Relaxed surfaces of CaY7Si8Te24 (R3)

Miller indices refer to the conventional cell with roughly a = 14.6 Å, c = 21.3 Å. A slab's termination, or an adsorbate's site, needn't be the most stable one. Unless it was free, the lattice is the bulk crystal's, which may come from another functional.

A (0001) slab with H added as an adsorbate (1 Ca, 1 H, 8 Si, 24 Te and 7 Y atoms), relaxed in RPBE with the first 24 atoms held:
41
Lattice="14.5867 0 0 -7.2933 12.6325 0 0 0 19.2517" pbc="T T F"
Te 1.249 2.188 6.331
Te -6.023 10.457 6.331
Te 4.774 12.62 6.331
Te 4.842 0.019 6.407
Te 8.511 2.115 6.408
Te 4.869 4.204 6.408
Te 12.149 4.183 6.407
Te 1.196 6.321 6.401
Te 8.5 6.314 6.408
Te -2.417 8.436 6.401
Te 4.889 8.43 6.407
Te 1.221 10.508 6.401
Si 3.621 2.12 7.213
Si 10.94 2.076 7.213
Si 0 8.422 7.217
Si 7.319 8.437 7.213
Ca 0 0 8.362
Y 0.006 4.181 8.388
Y 7.293 4.211 8.387
Y -3.645 6.318 8.374
Y 3.644 6.317 8.374
Y -3.676 10.537 8.388
Y 3.67 10.548 8.388
Y 0.001 12.63 8.374
Si 3.635 2.088 9.546
Si 10.976 2.108 9.544
Si -0.009 8.437 9.542
Si 7.378 8.28 9.556
Te 9.738 4.194 10.344
Te 9.757 0.008 10.354
Te 6.059 2.098 10.352
Te 13.35 2.131 10.41
Te 2.453 4.194 10.365
Te -1.19 6.338 10.355
Te 6.068 6.286 10.398
Te -4.839 8.404 10.415
Te 2.428 8.42 10.352
Te -1.216 10.514 10.361
Te -4.792 12.61 10.425
H 7.265 11.359 10.577
Te 6.01 10.199 10.704

A (0001) slab with H added as an adsorbate (1 Ca, 1 H, 8 Si, 24 Te and 7 Y atoms), relaxed in RPBE with the first 24 atoms held:
41
Lattice="14.5867 0 0 -7.2933 12.6325 0 0 0 19.2517" pbc="T T F"
Te -1.245 2.173 6.33
Te 6.034 10.468 6.33
Te -4.789 12.624 6.33
Te 9.736 0.028 6.394
Te 6.076 2.103 6.398
Te 2.45 4.186 6.394
Te 9.727 4.21 6.398
Te -1.203 6.324 6.394
Te 6.077 6.319 6.398
Te 2.418 8.429 6.394
Te 9.694 8.417 6.394
Te -1.215 10.512 6.394
Si 3.647 2.074 7.206
Si 10.967 2.121 7.206
Si 0 8.422 7.209
Si 7.266 8.437 7.206
Ca 0 0 8.39
Y 0.006 4.181 8.364
Y 7.293 4.211 8.365
Y -3.645 6.318 8.378
Y 3.644 6.317 8.378
Y -3.676 10.537 8.364
Y 3.67 10.548 8.364
Y 0.001 12.63 8.378
Si 3.616 2.107 9.538
Si 10.95 2.094 9.541
Si 0.011 8.434 9.535
Si 7.204 8.277 9.551
Te 8.526 2.107 10.345
Te 4.859 4.19 10.339
Te 1.187 6.333 10.35
Te -2.425 8.425 10.346
Te -2.474 12.63 10.344
Te 1.246 2.145 10.413
Te 12.147 4.192 10.354
Te 8.512 6.28 10.389
Te 4.834 8.416 10.404
Te 1.22 10.509 10.355
Te 4.766 12.607 10.428
H 7.323 11.357 10.569
Te 8.573 10.193 10.692

A (0001) slab with OH added as an adsorbate (1 Ca, 1 H, 1 O, 8 Si, 24 Te and 7 Y atoms), relaxed in RPBE with the first 24 atoms held:
42
Lattice="14.5867 0 0 -7.2933 12.6325 0 0 0 19.2517" pbc="T T F"
Te 1.249 2.188 6.331
Te -6.023 10.457 6.331
Te 4.774 12.62 6.331
Te 4.842 0.019 6.407
Te 8.511 2.115 6.408
Te 4.869 4.204 6.408
Te 12.149 4.183 6.407
Te 1.196 6.321 6.401
Te 8.5 6.314 6.408
Te -2.417 8.436 6.401
Te 4.889 8.43 6.407
Te 1.221 10.508 6.401
Si 3.621 2.12 7.213
Si 10.94 2.076 7.213
Si 0 8.422 7.217
Si 7.319 8.437 7.213
Ca 0 0 8.362
Y 0.006 4.181 8.388
Y 7.293 4.211 8.387
Y -3.645 6.318 8.374
Y 3.644 6.317 8.374
Y -3.676 10.537 8.388
Y 3.67 10.548 8.388
Y 0.001 12.63 8.374
Si 11.057 1.774 9.534
Si 3.64 2.1 9.549
O 9.15 5.019 9.495
Si 0.076 8.504 9.535
Si 7.265 8.472 9.551
H 8.762 5.637 10.15
Te -1.135 6.428 10.306
Te 2.46 0.039 10.419
Te 6.077 2.103 10.358
Te 2.438 4.202 10.364
Te 6.034 6.376 10.378
Te 2.466 8.446 10.367
Te 9.695 8.464 10.386
Te -1.191 10.55 10.362
Te 6.036 10.514 10.421
Te 2.38 12.546 10.457
Te -1.195 2.119 10.686
Te 11.102 3.917 10.817

A (0001) slab with OH added as an adsorbate (1 Ca, 1 H, 1 O, 8 Si, 24 Te and 7 Y atoms), relaxed in RPBE with the first 24 atoms held:
42
Lattice="14.5867 0 0 -7.2933 12.6325 0 0 0 19.2517" pbc="T T F"
Te -1.245 2.173 6.33
Te 6.034 10.468 6.33
Te -4.789 12.624 6.33
Te 9.736 0.028 6.394
Te 6.076 2.103 6.398
Te 2.45 4.186 6.394
Te 9.727 4.21 6.398
Te -1.203 6.324 6.394
Te 6.077 6.319 6.398
Te 2.418 8.429 6.394
Te 9.694 8.417 6.394
Te -1.215 10.512 6.394
Si 3.647 2.074 7.206
Si 10.967 2.121 7.206
Si 0 8.422 7.209
Si 7.266 8.437 7.206
Ca 0 0 8.39
Y 0.006 4.181 8.364
Y 7.293 4.211 8.365
Y -3.645 6.318 8.378
Y 3.644 6.317 8.378
Y -3.676 10.537 8.364
Y 3.67 10.548 8.364
Y 0.001 12.63 8.378
Si 10.939 2.082 9.541
Si 3.541 2.292 9.542
Si 7.06 8.324 9.538
Si 0.007 8.415 9.525
O 7.574 9.826 10.194
Te 8.496 2.111 10.348
Te 1.177 6.319 10.34
Te -2.395 8.404 10.328
Te 1.182 10.528 10.337
Te 1.202 2.323 10.442
Te 12.114 4.188 10.354
Te 4.903 4.26 10.369
Te 8.461 6.377 10.362
Te 4.684 8.351 10.41
Te 4.786 12.623 10.41
Te 4.786 0.252 10.603
Te -4.838 11.396 10.926
H 7.023 10.059 10.961

A (0001) slab (1 Ca, 8 Si, 24 Te and 7 Y atoms), relaxed in RPBE with the first 24 atoms held:
40
Lattice="14.5867 0 0 -7.2933 12.6325 0 0 0 19.2517" pbc="T T F"
Te 1.249 2.188 6.331
Te -6.023 10.457 6.331
Te 4.774 12.62 6.331
Te 4.842 0.019 6.407
Te 8.511 2.115 6.408
Te 4.869 4.204 6.408
Te 12.149 4.183 6.407
Te 1.196 6.321 6.401
Te 8.5 6.314 6.408
Te -2.417 8.436 6.401
Te 4.889 8.43 6.407
Te 1.221 10.508 6.401
Si 3.621 2.12 7.213
Si 10.94 2.076 7.213
Si 0 8.422 7.217
Si 7.319 8.437 7.213
Ca 0 0 8.362
Y 0.006 4.181 8.388
Y 7.293 4.211 8.387
Y -3.645 6.318 8.374
Y 3.644 6.317 8.374
Y -3.676 10.537 8.388
Y 3.67 10.548 8.388
Y 0.001 12.63 8.374
Si 3.645 2.076 9.545
Si 10.961 2.117 9.545
Si 0 8.422 9.543
Si 7.268 8.438 9.545
Te 9.718 4.208 10.35
Te 9.732 0.024 10.361
Te 6.074 2.104 10.353
Te -1.25 2.169 10.419
Te 2.449 4.19 10.361
Te -1.202 6.323 10.358
Te 6.076 6.321 10.353
Te 2.418 8.429 10.359
Te 9.696 8.415 10.36
Te -1.216 10.512 10.359
Te 6.035 10.468 10.421
Te -4.788 12.625 10.422
